Relaxed point defects in WAlB (Cmcm)

Each is one defect in a periodic cell, named by the atoms that it adds and removes. Nearby atoms may have rearranged, and its site needn't be the most stable one. Unless it was free, the lattice is the bulk crystal's, which may come from another functional.

One interstitial H atom (Al8B8HW8), relaxed in r2SCAN with the lattice free:
25
Lattice="-6.4692 0.0066 0.0029 9.7066 -0.0099 -6.2203 -8.0778 -6.9388 -3.1044" pbc="T T T"
B -4.835 -6.455 -8.542
B -1.603 -6.488 -8.548
W -3.22 -5.676 -6.993
W 0.023 -5.708 -6.981
Al 0.038 -2.776 -6.988
Al 3.187 -2.786 -6.899
Al -1.616 -4.185 -5.47
W 4.844 -1.254 -5.452
B -8.074 -6.454 -5.437
B -4.803 -6.45 -5.435
Al -4.85 -4.179 -5.404
W 1.613 -1.254 -5.426
Al -0.05 -2.783 -3.982
W -9.68 -5.684 -3.879
W -6.456 -5.688 -3.892
Al -3.196 -2.775 -3.886
B -0.001 -0.482 -3.883
B 3.246 -0.479 -3.885
Al -8.062 -4.156 -2.325
Al -4.784 -4.249 -2.328
H -5.688 -2.751 -2.329
W -4.84 -1.26 -2.328
W -1.609 -1.245 -2.332
B -3.228 -0.474 -0.779
B 0.001 -0.479 -0.774
